Relaxed structures from a DFT study of the hcp Ru(0001) / Si-terminated fluorite NiSi2(111) junction

They can include metastable forms and reference structures, such as a clean host or a free molecule. Learned potentials proposed many of the starting structures, and made any amorphous part.

The stack (Ni28Ru65Si56), relaxed in r2SCAN under constraints:
149
Lattice="9.9134 0 0 -4.9567 8.5853 0 0 0 36" pbc="T T F"
Ru 5.719 0.22 6.5
Ru 3.05 0.881 6.5
Ru 0.381 1.541 6.5
Ru 7.626 2.201 6.5
Ru 4.957 2.862 6.5
Ru 2.288 3.522 6.5
Ru -0.381 4.183 6.5
Ru 6.863 4.843 6.5
Ru 4.194 5.503 6.5
Ru 1.525 6.164 6.5
Ru -1.144 6.824 6.5
Ru -3.813 7.485 6.5
Ru 3.432 8.145 6.5
Ru 0 0 8.612
Ru 7.244 0.66 8.612
Ru 4.575 1.321 8.612
Ru 1.906 1.981 8.612
Ru -0.763 2.642 8.612
Ru 6.482 3.302 8.612
Ru 3.813 3.962 8.612
Ru 1.144 4.623 8.612
Ru -1.525 5.283 8.612
Ru 5.719 5.944 8.612
Ru 3.05 6.604 8.612
Ru 0.381 7.264 8.612
Ru -2.288 7.925 8.612
Ru 5.697 0.237 10.709
Ru 3.028 0.883 10.737
Ru 0.394 1.558 10.738
Ru 7.638 2.233 10.711
Ru 4.947 2.859 10.733
Ru 2.295 3.502 10.738
Ru -0.375 4.177 10.734
Ru 6.862 4.843 10.705
Ru 4.213 5.476 10.711
Ru 1.521 6.136 10.709
Ru -1.179 6.82 10.711
Ru -3.812 7.493 10.734
Ru 3.457 8.155 10.709
Ru 7.252 0.688 12.726
Ru 3.068 6.582 12.726
Ru 0.351 7.257 12.726
Ru 6.472 3.326 12.849
Ru 0.022 0.035 12.857
Ru 4.531 1.323 12.856
Ru -0.745 2.639 12.896
Ru 3.8 3.948 12.898
Ru 1.161 4.585 12.857
Ru -1.544 5.264 12.85
Ru 5.741 5.938 12.851
Ru -2.297 7.942 12.897
Ru 1.905 1.981 12.975
Ru 5.783 0.16 14.767
Ru 1.543 6.252 14.767
Ru 3.344 8.118 14.768
Ru 7.547 2.193 14.865
Ru 6.862 4.844 14.921
Ru 4.223 5.578 14.867
Ru -1.099 6.764 14.865
Ru 5.028 2.823 14.984
Ru -0.388 4.262 14.985
Ru -3.877 7.441 14.984
Ru 3.128 0.789 15.118
Ru 0.263 1.52 15.12
Ru 2.326 3.637 15.12
Si 5.214 0.909 16.823
Si 1.907 1.98 16.835
Si -1.464 3.128 16.827
Si 4.585 4.324 16.825
Si 1.179 5.376 16.82
Si -2.361 7.067 16.83
Si 4.285 8.238 16.82
Ni 1.905 7.703 17.368
Ni 6.178 2.802 17.617
Ni -0.941 5.268 17.62
Ni 5.436 6.454 17.618
Ni 3.292 0.391 17.86
Ni -0.162 1.573 17.862
Ni 2.587 3.973 17.862
Si 7.556 1.123 18.369
Si 6.862 4.842 18.379
Si 3.294 6.099 18.371
Si -0.178 7.302 18.37
Si 4.047 2.409 18.554
Si 0.464 3.62 18.556
Si -3.75 8.496 18.554
Si 1.908 7.702 19.804
Si 6.177 2.802 19.929
Si -0.94 5.265 19.931
Si 5.441 6.455 19.93
Si 3.331 0.352 20.081
Si -0.212 1.559 20.082
Si 2.603 4.025 20.082
Ni 7.547 1.139 20.781
Ni 6.865 4.841 20.793
Ni 3.318 6.1 20.783
Ni -0.184 7.283 20.782
Ni 4.064 2.406 20.873
Ni 0.46 3.632 20.875
Ni -3.756 8.483 20.873
Si 5.456 0.741 21.624
Si 1.909 1.978 21.612
Si -1.66 3.197 21.612
Si 4.748 4.46 21.612
Si 1.207 5.67 21.624
Si -2.318 6.865 21.612
Si 4.021 8.111 21.623
Si 7.578 1.159 23.148
Si 4.038 2.386 23.148
Si 0.497 3.612 23.148
Si 6.87 4.839 23.148
Si 3.33 6.065 23.148
Si -0.211 7.292 23.148
Si -3.751 8.518 23.148
Ni 5.454 0.751 23.957
Ni 1.914 1.977 23.957
Ni -1.627 3.203 23.957
Ni 4.746 4.43 23.957
Ni 1.206 5.656 23.957
Ni -2.335 6.883 23.957
Ni 4.038 8.109 23.957
Si 3.33 0.342 24.766
Si -0.211 1.568 24.766
Si 6.162 2.795 24.766
Si 2.622 4.021 24.766
Si -0.919 5.248 24.766
Si 5.454 6.474 24.766
Si 1.914 7.701 24.766
Si 5.454 0.751 26.296
Si 1.914 1.977 26.296
Si -1.627 3.203 26.296
Si 4.746 4.43 26.296
Si 1.206 5.656 26.296
Si -2.335 6.883 26.296
Si 4.038 8.109 26.296
Ni 3.33 0.342 27.104
Ni -0.211 1.568 27.104
Ni 6.162 2.795 27.104
Ni 2.622 4.021 27.104
Ni -0.919 5.248 27.104
Ni 5.454 6.474 27.104
Ni 1.914 7.701 27.104
Si 7.578 1.159 27.913
Si 4.038 2.386 27.913
Si 0.497 3.612 27.913
Si 6.87 4.839 27.913
Si 3.33 6.065 27.913
Si -0.211 7.292 27.913
Si -3.751 8.518 27.913

The stack (Ni28Ru65Si56), relaxed in r2SCAN under constraints:
149
Lattice="9.9134 0 0 -4.9567 8.5853 0 0 0 36" pbc="T T F"
Ru 5.719 0.22 6.5
Ru 3.05 0.881 6.5
Ru 0.381 1.541 6.5
Ru 7.626 2.201 6.5
Ru 4.957 2.862 6.5
Ru 2.288 3.522 6.5
Ru -0.381 4.183 6.5
Ru 6.863 4.843 6.5
Ru 4.194 5.503 6.5
Ru 1.525 6.164 6.5
Ru -1.144 6.824 6.5
Ru -3.813 7.485 6.5
Ru 3.432 8.145 6.5
Ru 0 0 8.612
Ru 7.244 0.66 8.612
Ru 4.575 1.321 8.612
Ru 1.906 1.981 8.612
Ru -0.763 2.642 8.612
Ru 6.482 3.302 8.612
Ru 3.813 3.962 8.612
Ru 1.144 4.623 8.612
Ru -1.525 5.283 8.612
Ru 5.719 5.944 8.612
Ru 3.05 6.604 8.612
Ru 0.381 7.264 8.612
Ru -2.288 7.925 8.612
Ru 5.742 0.195 10.711
Ru 3.052 0.85 10.705
Ru 0.348 1.533 10.712
Ru 7.625 2.206 10.732
Ru 4.983 2.877 10.706
Ru 2.259 3.536 10.706
Ru -0.405 4.181 10.744
Ru 6.874 4.862 10.744
Ru 4.204 5.535 10.711
Ru 1.521 6.161 10.731
Ru -1.132 6.804 10.744
Ru -3.809 7.481 10.731
Ru 3.431 8.144 10.708
Ru 4.593 1.32 12.718
Ru 1.898 1.963 12.718
Ru 3.802 3.977 12.719
Ru 7.304 0.633 12.833
Ru 3.041 6.667 12.833
Ru 4.904 8.544 12.833
Ru -0.78 2.649 12.906
Ru 6.497 3.344 12.854
Ru 1.098 4.614 12.853
Ru 5.734 5.953 12.906
Ru 0.382 7.245 12.906
Ru -2.259 7.889 12.853
Ru -1.526 5.282 12.959
Ru 5.759 0.3 14.844
Ru 3.096 0.949 14.761
Ru 0.432 1.467 14.842
Ru 4.875 2.866 14.761
Ru 2.324 3.448 14.761
Ru 4.105 5.497 14.844
Ru 7.54 2.17 14.972
Ru 1.596 6.102 14.972
Ru -3.795 7.575 14.973
Ru -0.285 4.087 15.119
Ru 6.736 4.808 15.122
Ru -1.11 6.952 15.121
Ru 3.435 8.146 15.955
Si 2.728 0.145 16.848
Si -0.82 1.852 16.775
Si 5.76 2.946 16.847
Si -1.522 5.282 16.83
Si 5.07 6.388 16.775
Si 1.098 7.605 16.775
Si 1.822 4.169 16.85
Ni 3.435 2.419 17.466
Ni 6.97 1.186 17.61
Ni 2.736 6.1 17.61
Ni -4.359 8.559 17.609
Ni -0.13 3.703 17.865
Ni 6.329 4.866 17.867
Ni -0.85 7.275 17.866
Si 4.837 0.804 18.39
Si 1.334 2.013 18.39
Si 4.133 4.442 18.389
Si 3.435 8.144 18.405
Si 7.698 3.208 18.555
Si 0.622 5.717 18.555
Si -2.971 6.92 18.556
Si 3.437 2.418 19.844
Si 6.974 1.171 19.926
Si 2.749 6.106 19.925
Si -4.369 8.565 19.925
Si -0.098 3.654 20.087
Si 6.275 4.863 20.088
Si -0.821 7.325 20.088
Ni 4.852 0.813 20.796
Ni 1.341 1.998 20.795
Ni 4.122 4.446 20.796
Ni 3.438 8.143 20.801
Ni 7.685 3.202 20.88
Ni 0.637 5.704 20.879
Ni -2.964 6.936 20.88
Si 2.74 0.388 21.632
Si -0.792 1.58 21.624
Si 5.548 2.828 21.632
Si 2.03 4.04 21.632
Si -1.518 5.28 21.62
Si 4.829 6.503 21.624
Si 1.325 7.758 21.623
Si 4.86 0.781 23.159
Si 1.32 2.008 23.159
Si 7.692 3.234 23.159
Si 4.152 4.461 23.159
Si 0.611 5.687 23.159
Si -2.929 6.914 23.159
Si 3.444 8.14 23.159
Ni 2.736 0.372 23.968
Ni -0.805 1.599 23.968
Ni 5.568 2.825 23.968
Ni 2.028 4.052 23.968
Ni -1.513 5.278 23.968
Ni 4.86 6.505 23.968
Ni 1.32 7.731 23.968
Si 6.984 1.19 24.777
Si 3.444 2.417 24.777
Si -0.097 3.643 24.777
Si 6.276 4.87 24.777
Si 2.736 6.096 24.777
Si -0.805 7.322 24.777
Si -4.345 8.549 24.777
Si 2.736 0.372 26.307
Si -0.805 1.599 26.307
Si 5.568 2.825 26.307
Si 2.028 4.052 26.307
Si -1.513 5.278 26.307
Si 4.86 6.505 26.307
Si 1.32 7.731 26.307
Ni 6.984 1.19 27.115
Ni 3.444 2.417 27.115
Ni -0.097 3.643 27.115
Ni 6.276 4.87 27.115
Ni 2.736 6.096 27.115
Ni -0.805 7.322 27.115
Ni -4.345 8.549 27.115
Si 4.86 0.781 27.924
Si 1.32 2.008 27.924
Si 7.692 3.234 27.924
Si 4.152 4.461 27.924
Si 0.611 5.687 27.924
Si -2.929 6.914 27.924
Si 3.444 8.14 27.924

The stack (Ni29Ru65Si58), relaxed in r2SCAN under constraints:
152
Lattice="9.9134 0 0 -4.9567 8.5853 0 0 0 36" pbc="T T F"
Ru 5.719 0.22 6.5
Ru 3.05 0.881 6.5
Ru 0.381 1.541 6.5
Ru 7.626 2.201 6.5
Ru 4.957 2.862 6.5
Ru 2.288 3.522 6.5
Ru -0.381 4.183 6.5
Ru 6.863 4.843 6.5
Ru 4.194 5.503 6.5
Ru 1.525 6.164 6.5
Ru -1.144 6.824 6.5
Ru -3.813 7.485 6.5
Ru 3.432 8.145 6.5
Ru 0 0 8.612
Ru 7.244 0.66 8.612
Ru 4.575 1.321 8.612
Ru 1.906 1.981 8.612
Ru -0.763 2.642 8.612
Ru 6.482 3.302 8.612
Ru 3.813 3.962 8.612
Ru 1.144 4.623 8.612
Ru -1.525 5.283 8.612
Ru 5.719 5.944 8.612
Ru 3.05 6.604 8.612
Ru 0.381 7.264 8.612
Ru -2.288 7.925 8.612
Ru 5.706 0.229 10.727
Ru 3.073 0.886 10.717
Ru 0.388 1.56 10.697
Ru 7.602 2.195 10.726
Ru 4.962 2.844 10.728
Ru 2.294 3.521 10.711
Ru -0.383 4.19 10.708
Ru 6.869 4.824 10.712
Ru 4.193 5.489 10.719
Ru 1.511 6.166 10.715
Ru -1.133 6.827 10.72
Ru -3.797 7.485 10.706
Ru 3.404 8.147 10.705
Ru 9.891 0.024 12.717
Ru 1.936 1.987 12.837
Ru -0.785 2.669 12.801
Ru 3.813 3.909 12.82
Ru 1.131 4.605 12.813
Ru -1.518 5.278 12.824
Ru 5.745 5.917 12.771
Ru 3.025 6.594 12.788
Ru -2.239 7.943 12.804
Ru 7.199 0.664 12.853
Ru 6.463 3.3 12.911
Ru 0.38 7.284 12.902
Ru 4.59 1.324 12.978
Ru 0.355 1.566 14.782
Ru -3.851 7.535 14.752
Ru 3.479 8.154 14.846
Ru -0.383 4.165 14.87
Ru 4.212 5.495 14.869
Ru 1.479 6.094 14.945
Ru 7.681 2.257 15.008
Ru 2.164 3.493 14.965
Ru 6.914 4.874 14.985
Ru -1.115 6.744 14.986
Ru 3.014 0.936 15.058
Ru 5.697 0.154 15.162
Ru 5.032 2.845 15.177
Si 5.648 6.189 16.644
Si 3.061 6.604 16.615
Si -2.469 7.827 16.633
Si 7.521 0.587 16.738
Si 3.651 4.071 16.666
Ni 0.147 0.207 16.848
Si 0.961 2.504 16.915
Si 4.476 1.272 16.997
Si 7.128 3.596 16.986
Si 0.209 6.352 16.985
Ni 1.639 4.596 17.806
Ni -2.01 5.803 17.774
Ni -1.211 2.107 17.966
Ni 2.315 0.948 18.075
Ni 5.147 3.216 18.118
Ni 0.857 8.279 18.081
Ni 4.417 6.973 18.371
Si -0.52 4.193 18.541
Si 2.988 2.943 18.84
Si -1.25 7.834 18.825
Si 6.593 1.676 18.884
Si 5.832 5.286 18.892
Si 2.259 6.63 18.904
Si 0.172 0.437 19.008
Si 1.583 4.572 20.177
Si -1.959 5.778 20.159
Si 2.291 0.894 20.347
Si -1.224 2.125 20.271
Si 5.128 3.306 20.377
Si 0.879 8.257 20.359
Si 4.42 7.015 20.527
Ni -0.528 4.181 21.047
Ni 6.573 1.698 21.215
Ni 2.987 2.953 21.185
Ni 5.874 5.354 21.223
Ni 2.257 6.584 21.227
Ni -1.261 7.817 21.163
Ni 0.176 0.516 21.272
Si 7.956 0.061 22.002
Si 4.419 1.293 21.962
Si 0.87 2.569 21.982
Si 7.3 3.743 21.978
Si 3.713 4.966 21.991
Si 0.144 6.183 21.985
Si -3.354 7.419 21.999
Si 0.18 0.475 23.517
Si 6.553 1.702 23.517
Si 3.013 2.928 23.517
Si -0.528 4.155 23.517
Si 5.845 5.381 23.517
Si 2.304 6.608 23.517
Si -1.236 7.834 23.517
Ni 7.969 0.067 24.326
Ni 4.429 1.293 24.326
Ni 0.888 2.52 24.326
Ni 7.261 3.746 24.326
Ni 3.721 4.973 24.326
Ni 0.18 6.199 24.326
Ni -3.36 7.425 24.326
Si 2.304 0.884 25.134
Si 8.677 2.111 25.134
Si 5.137 3.337 25.134
Si 1.596 4.564 25.134
Si -1.944 5.79 25.134
Si 4.429 7.017 25.134
Si 0.888 8.243 25.134
Si 7.969 0.067 26.664
Si 4.429 1.293 26.664
Si 0.888 2.52 26.664
Si 7.261 3.746 26.664
Si 3.721 4.973 26.664
Si 0.18 6.199 26.664
Si -3.36 7.425 26.664
Ni 2.304 0.884 27.473
Ni 8.677 2.111 27.473
Ni 5.137 3.337 27.473
Ni 1.596 4.564 27.473
Ni -1.944 5.79 27.473
Ni 4.429 7.017 27.473
Ni 0.888 8.243 27.473
Si 0.18 0.475 28.282
Si 6.553 1.702 28.282
Si 3.013 2.928 28.282
Si -0.528 4.155 28.282
Si 5.845 5.381 28.282
Si 2.304 6.608 28.282
Si -1.236 7.834 28.282

The stack (Ni30Ru65Si60), relaxed in r2SCAN under constraints:
155
Lattice="9.9134 0 0 -4.9567 8.5853 0 0 0 36" pbc="T T F"
Ru 5.719 0.22 6.5
Ru 3.05 0.881 6.5
Ru 0.381 1.541 6.5
Ru 7.626 2.201 6.5
Ru 4.957 2.862 6.5
Ru 2.288 3.522 6.5
Ru -0.381 4.183 6.5
Ru 6.863 4.843 6.5
Ru 4.194 5.503 6.5
Ru 1.525 6.164 6.5
Ru -1.144 6.824 6.5
Ru -3.813 7.485 6.5
Ru 3.432 8.145 6.5
Ru 0 0 8.612
Ru 7.244 0.66 8.612
Ru 4.575 1.321 8.612
Ru 1.906 1.981 8.612
Ru -0.763 2.642 8.612
Ru 6.482 3.302 8.612
Ru 3.813 3.962 8.612
Ru 1.144 4.623 8.612
Ru -1.525 5.283 8.612
Ru 5.719 5.944 8.612
Ru 3.05 6.604 8.612
Ru 0.381 7.264 8.612
Ru -2.288 7.925 8.612
Ru 5.714 0.224 10.725
Ru 3.071 0.883 10.721
Ru 0.387 1.536 10.699
Ru 7.602 2.201 10.717
Ru 4.96 2.86 10.732
Ru 2.297 3.523 10.697
Ru -0.388 4.191 10.697
Ru 6.86 4.836 10.716
Ru 4.2 5.493 10.734
Ru 1.523 6.168 10.696
Ru -1.143 6.828 10.722
Ru -3.808 7.477 10.703
Ru 3.422 8.141 10.695
Ru 7.244 0.649 12.823
Ru 1.934 1.976 12.791
Ru -0.781 2.638 12.768
Ru 3.815 3.921 12.848
Ru 1.147 4.627 12.781
Ru -1.556 5.282 12.828
Ru 5.763 5.932 12.822
Ru 3.027 6.601 12.818
Ru 0.391 7.267 12.83
Ru -2.286 7.943 12.819
Ru 4.936 8.562 12.758
Ru 4.594 1.345 12.868
Ru 6.441 3.342 12.866
Ru 0.356 1.489 14.819
Ru -0.36 4.166 14.839
Ru 7.632 2.236 14.928
Ru 2.193 3.491 14.9
Ru 1.52 6.095 14.933
Ru -3.847 7.521 14.89
Ru 3.465 8.132 14.912
Ru 5.766 0.237 15.02
Ru 4.24 5.515 14.962
Ru -1.164 6.867 14.985
Ru 3.064 0.885 15.051
Ru 6.868 4.862 15.099
Ru 5.012 2.843 15.238
Si 1.708 1.951 16.75
Si -0.654 2.598 16.691
Si 3.545 4.025 16.685
Si -1.251 5.324 16.739
Si 2.986 6.463 16.749
Si 0.445 7.144 16.739
Si 7.436 0.667 16.762
Si -2.522 7.971 16.822
Si 5.522 6.342 16.898
Si 4.595 1.113 16.961
Ni 9.763 0.222 17.126
Si 6.677 3.374 17.057
Ni 0.816 4.321 17.163
Ni 4.74 3.094 18.422
Ni -2.703 5.43 18.409
Ni 8.116 1.998 18.513
Ni 1.844 0.741 18.627
Ni 2.788 4.815 18.595
Ni 4.015 6.977 18.647
Ni 0.343 8.175 18.648
Si -0.88 4.059 19.028
Si 2.636 2.684 19.329
Si -1.775 7.581 19.254
Si 9.648 0.4 19.409
Si 6.093 1.551 19.378
Si 5.173 5.181 19.362
Si 1.865 6.707 19.365
Si 1.302 4.494 20.487
Si -2.439 5.615 20.685
Si 8.24 2.008 20.782
Si 4.706 3.161 20.792
Si 1.853 0.728 20.856
Si 3.987 6.946 20.891
Si 0.403 8.146 20.887
Ni -0.888 4.066 21.531
Ni 9.644 0.383 21.738
Ni 6.128 1.595 21.731
Ni 2.588 2.792 21.683
Ni 5.39 5.235 21.693
Ni 1.851 6.505 21.709
Ni -1.709 7.672 21.692
Si 6.874 3.645 22.433
Si 3.987 1.154 22.474
Si 0.46 2.429 22.459
Si 3.254 4.844 22.474
Si -0.265 6.067 22.468
Si -3.815 7.29 22.472
Si 2.57 8.544 22.488
Si 9.657 0.357 24.002
Si 6.117 1.583 24.002
Si 2.576 2.81 24.002
Si -0.964 4.036 24.002
Si 5.409 5.263 24.002
Si 1.868 6.489 24.002
Si -1.672 7.716 24.002
Ni 3.993 1.174 24.81
Ni 0.452 2.401 24.81
Ni 6.825 3.627 24.81
Ni 3.284 4.854 24.81
Ni -0.256 6.08 24.81
Ni -3.797 7.307 24.81
Ni 2.576 8.533 24.81
Si 1.868 0.766 25.619
Si 8.241 1.992 25.619
Si 4.701 3.219 25.619
Si 1.16 4.445 25.619
Si -2.38 5.672 25.619
Si 3.993 6.898 25.619
Si 0.452 8.124 25.619
Si 3.993 1.174 27.149
Si 0.452 2.401 27.149
Si 6.825 3.627 27.149
Si 3.284 4.854 27.149
Si -0.256 6.08 27.149
Si -3.797 7.307 27.149
Si 2.576 8.533 27.149
Ni 1.868 0.766 27.958
Ni 8.241 1.992 27.958
Ni 4.701 3.219 27.958
Ni 1.16 4.445 27.958
Ni -2.38 5.672 27.958
Ni 3.993 6.898 27.958
Ni 0.452 8.124 27.958
Si 9.657 0.357 28.766
Si 6.117 1.583 28.766
Si 2.576 2.81 28.766
Si -0.964 4.036 28.766
Si 5.409 5.263 28.766
Si 1.868 6.489 28.766
Si -1.672 7.716 28.766

The stack (Ni29Ru65Si58), relaxed in r2SCAN under constraints:
152
Lattice="9.9134 0 0 -4.9567 8.5853 0 0 0 36" pbc="T T F"
Ru 5.719 0.22 6.5
Ru 3.05 0.881 6.5
Ru 0.381 1.541 6.5
Ru 7.626 2.201 6.5
Ru 4.957 2.862 6.5
Ru 2.288 3.522 6.5
Ru -0.381 4.183 6.5
Ru 6.863 4.843 6.5
Ru 4.194 5.503 6.5
Ru 1.525 6.164 6.5
Ru -1.144 6.824 6.5
Ru -3.813 7.485 6.5
Ru 3.432 8.145 6.5
Ru 0 0 8.612
Ru 7.244 0.66 8.612
Ru 4.575 1.321 8.612
Ru 1.906 1.981 8.612
Ru -0.763 2.642 8.612
Ru 6.482 3.302 8.612
Ru 3.813 3.962 8.612
Ru 1.144 4.623 8.612
Ru -1.525 5.283 8.612
Ru 5.719 5.944 8.612
Ru 3.05 6.604 8.612
Ru 0.381 7.264 8.612
Ru -2.288 7.925 8.612
Ru 5.731 0.204 10.697
Ru 3.042 0.865 10.707
Ru 0.36 1.544 10.712
Ru 7.63 2.224 10.727
Ru 4.971 2.884 10.705
Ru 2.274 3.53 10.719
Ru -0.4 4.186 10.728
Ru 6.876 4.849 10.727
Ru 4.202 5.513 10.714
Ru 1.52 6.158 10.711
Ru -1.151 6.801 10.716
Ru -3.817 7.473 10.719
Ru 3.437 8.142 10.708
Ru 4.606 1.325 12.719
Ru 7.277 0.663 12.801
Ru 1.868 1.969 12.77
Ru 3.816 3.986 12.787
Ru 1.095 4.647 12.819
Ru 3.039 6.621 12.811
Ru 0.37 7.233 12.837
Ru -2.298 7.87 12.804
Ru 4.947 8.578 12.824
Ru -0.757 2.656 12.91
Ru 6.505 3.336 12.854
Ru 5.735 5.931 12.901
Ru -1.532 5.266 12.978
Ru 5.751 0.228 14.782
Ru 3.108 0.886 14.751
Ru 4.936 2.814 14.849
Ru 2.269 3.51 14.868
Ru 4.155 5.577 14.943
Ru 3.416 8.153 14.869
Ru 0.38 1.479 14.986
Ru 7.644 2.123 15.007
Ru 1.56 6.284 14.965
Ru -3.897 7.498 14.985
Ru -1.08 6.826 15.061
Ru -0.437 4.123 15.173
Ru 6.814 4.892 15.164
Si 2.152 1.923 16.642
Si 3.803 3.958 16.616
Si -2.285 8.131 16.634
Si 6.276 3.092 16.738
Si 1.312 4.707 16.664
Ni 4.676 1.079 16.848
Si 1.299 7.812 16.914
Si -0.836 1.924 16.988
Si -1.521 5.388 16.997
Si 5.012 6.543 16.985
Ni 0.687 0.154 17.774
Ni 2.774 6.183 17.809
Ni 7 1.308 17.963
Ni -0.174 3.833 18.117
Ni 6.355 5.018 18.081
Ni -0.724 7.418 18.074
Ni 3.449 2.589 18.368
Si 3.504 8.254 18.541
Si 0.668 5.84 18.841
Si -2.892 7.065 18.824
Si 1.278 2.205 18.89
Si 7.682 3.352 18.882
Si 4.225 4.63 18.906
Si 4.862 0.945 19.008
Si 0.644 0.12 20.159
Si 2.785 6.242 20.178
Si 7.026 1.31 20.269
Si -0.756 7.467 20.346
Si -0.084 3.804 20.376
Si 6.328 5.009 20.36
Si 3.482 2.562 20.526
Ni 3.503 8.266 21.047
Ni 1.317 2.135 21.222
Ni 7.714 3.357 21.213
Ni 4.19 4.653 21.228
Ni 0.681 5.835 21.184
Ni -2.895 7.083 21.163
Ni 4.933 0.902 21.271
Si 2.765 0.51 21.998
Si -0.789 1.707 21.977
Si 5.608 2.978 22.001
Si 2.063 4.2 21.991
Si -1.471 5.425 21.961
Si 4.903 6.683 21.983
Si 1.409 7.861 21.982
Si 4.906 0.921 23.516
Si 1.365 2.147 23.516
Si 7.738 3.373 23.516
Si 4.198 4.6 23.516
Si 0.657 5.826 23.516
Si -2.883 7.053 23.516
Si 3.49 8.279 23.516
Ni 2.782 0.512 24.325
Ni -0.759 1.738 24.325
Ni 5.614 2.965 24.325
Ni 2.073 4.191 24.325
Ni -1.467 5.418 24.325
Ni 4.906 6.644 24.325
Ni 1.365 7.871 24.325
Si 0.657 0.103 25.133
Si 7.03 1.329 25.133
Si 3.49 2.556 25.133
Si -0.051 3.782 25.133
Si 6.322 5.009 25.133
Si 2.782 6.235 25.133
Si -0.759 7.462 25.133
Si 2.782 0.512 26.663
Si -0.759 1.738 26.663
Si 5.614 2.965 26.663
Si 2.073 4.191 26.663
Si -1.467 5.418 26.663
Si 4.906 6.644 26.663
Si 1.365 7.871 26.663
Ni 0.657 0.103 27.472
Ni 7.03 1.329 27.472
Ni 3.49 2.556 27.472
Ni -0.051 3.782 27.472
Ni 6.322 5.009 27.472
Ni 2.782 6.235 27.472
Ni -0.759 7.462 27.472
Si 4.906 0.921 28.281
Si 1.365 2.147 28.281
Si 7.738 3.373 28.281
Si 4.198 4.6 28.281
Si 0.657 5.826 28.281
Si -2.883 7.053 28.281
Si 3.49 8.279 28.281

The stack (Ni29Ru65Si58), relaxed in r2SCAN under constraints:
152
Lattice="9.9134 0 0 -4.9567 8.5853 0 0 0 36" pbc="T T F"
Ru 5.719 0.22 6.5
Ru 3.05 0.881 6.5
Ru 0.381 1.541 6.5
Ru 7.626 2.201 6.5
Ru 4.957 2.862 6.5
Ru 2.288 3.522 6.5
Ru -0.381 4.183 6.5
Ru 6.863 4.843 6.5
Ru 4.194 5.503 6.5
Ru 1.525 6.164 6.5
Ru -1.144 6.824 6.5
Ru -3.813 7.485 6.5
Ru 3.432 8.145 6.5
Ru 0 0 8.612
Ru 7.244 0.66 8.612
Ru 4.575 1.321 8.612
Ru 1.906 1.981 8.612
Ru -0.763 2.642 8.612
Ru 6.482 3.302 8.612
Ru 3.813 3.962 8.612
Ru 1.144 4.623 8.612
Ru -1.525 5.283 8.612
Ru 5.719 5.944 8.612
Ru 3.05 6.604 8.612
Ru 0.381 7.264 8.612
Ru -2.288 7.925 8.612
Ru 5.747 0.218 10.749
Ru 3.054 0.881 10.701
Ru 0.374 1.531 10.715
Ru 7.618 2.178 10.746
Ru 4.966 2.859 10.719
Ru 2.293 3.527 10.698
Ru -0.377 4.176 10.715
Ru 6.855 4.837 10.708
Ru 4.189 5.508 10.714
Ru 1.52 6.169 10.714
Ru -1.139 6.827 10.708
Ru -3.822 7.486 10.706
Ru 3.415 8.164 10.748
Ru 4.59 1.282 12.797
Ru 1.907 2.005 12.784
Ru -0.778 2.605 12.81
Ru 6.537 3.302 12.836
Ru 3.805 3.951 12.815
Ru 1.188 4.62 12.813
Ru -1.545 5.289 12.789
Ru 5.727 5.955 12.795
Ru 3.028 6.638 12.827
Ru 0.358 7.293 12.847
Ru -2.327 7.933 12.786
Ru 4.945 8.545 12.853
Ru 7.236 0.67 12.983
Ru 5.093 2.725 14.83
Ru -0.416 4.164 14.823
Ru -1.22 6.839 14.833
Ru 3.048 0.844 14.852
Ru 0.362 1.5 14.864
Ru 6.889 4.865 14.898
Ru 4.247 5.59 14.862
Ru 1.528 6.259 14.889
Ru -3.8 7.423 14.925
Ru 2.309 3.452 14.982
Ru 3.483 8.098 15.152
Ru 7.7 2.295 15.294
Ru 5.603 0.178 15.367
Si 4.078 3.948 16.451
Si 1.075 4.649 16.547
Si 1.798 1.675 16.751
Si -1.6 4.652 16.824
Si 9.211 1.072 16.949
Si -1.547 8.393 16.933
Si 5.33 6.073 17.048
Ni -0.146 6.606 17.007
Si 1.975 7.458 17.021
Si 6.018 2.249 17.074
Ni 2.442 3.414 17.944
Ni -2.453 6.525 18.068
Ni 3.95 7.677 18.136
Ni 5.299 0.328 18.187
Ni 8.199 2.734 18.154
Ni 4.833 3.966 18.456
Ni 1.193 5.401 18.589
Si -3.797 8.267 18.774
Si 7.45 0.708 18.983
Si 3.895 1.943 18.973
Si 0.403 3.239 18.984
Si 6.894 4.444 18.98
Si 3.353 5.598 19.021
Si -0.339 6.881 19.194
Si 1.815 1.547 20.31
Si -2.471 6.485 20.412
Si 3.965 7.677 20.447
Si 5.351 0.327 20.498
Si 8.195 2.756 20.467
Si 4.69 3.997 20.647
Si 1.1 5.244 20.732
Ni -3.857 8.079 21.342
Ni 7.473 0.718 21.361
Ni 3.932 1.938 21.382
Ni 0.399 3.132 21.378
Ni 6.834 4.425 21.383
Ni 3.264 5.654 21.426
Ni -0.358 6.893 21.459
Si 6.082 2.37 22.144
Si -0.311 1.106 22.152
Si 2.529 3.574 22.154
Si -1.001 4.806 22.186
Si 5.387 6.05 22.166
Si 1.821 7.284 22.169
Si -1.768 8.515 22.185
Si 7.488 0.727 23.7
Si 3.948 1.954 23.7
Si 0.407 3.18 23.7
Si 6.78 4.407 23.7
Si 3.239 5.633 23.7
Si -0.301 6.859 23.7
Si -3.842 8.086 23.7
Ni -0.301 1.136 24.509
Ni 6.072 2.362 24.509
Ni 2.531 3.589 24.509
Ni -1.009 4.815 24.509
Ni 5.364 6.042 24.509
Ni 1.823 7.268 24.509
Ni -1.717 8.495 24.509
Si 5.364 0.318 25.318
Si 1.823 1.545 25.318
Si 8.196 2.771 25.318
Si 4.656 3.998 25.318
Si 1.115 5.224 25.318
Si -2.425 6.451 25.318
Si 3.948 7.677 25.318
Si -0.301 1.136 26.848
Si 6.072 2.362 26.848
Si 2.531 3.589 26.848
Si -1.009 4.815 26.848
Si 5.364 6.042 26.848
Si 1.823 7.268 26.848
Si -1.717 8.495 26.848
Ni 5.364 0.318 27.657
Ni 1.823 1.545 27.657
Ni 8.196 2.771 27.657
Ni 4.656 3.998 27.657
Ni 1.115 5.224 27.657
Ni -2.425 6.451 27.657
Ni 3.948 7.677 27.657
Si 7.488 0.727 28.465
Si 3.948 1.954 28.465
Si 0.407 3.18 28.465
Si 6.78 4.407 28.465
Si 3.239 5.633 28.465
Si -0.301 6.859 28.465
Si -3.842 8.086 28.465
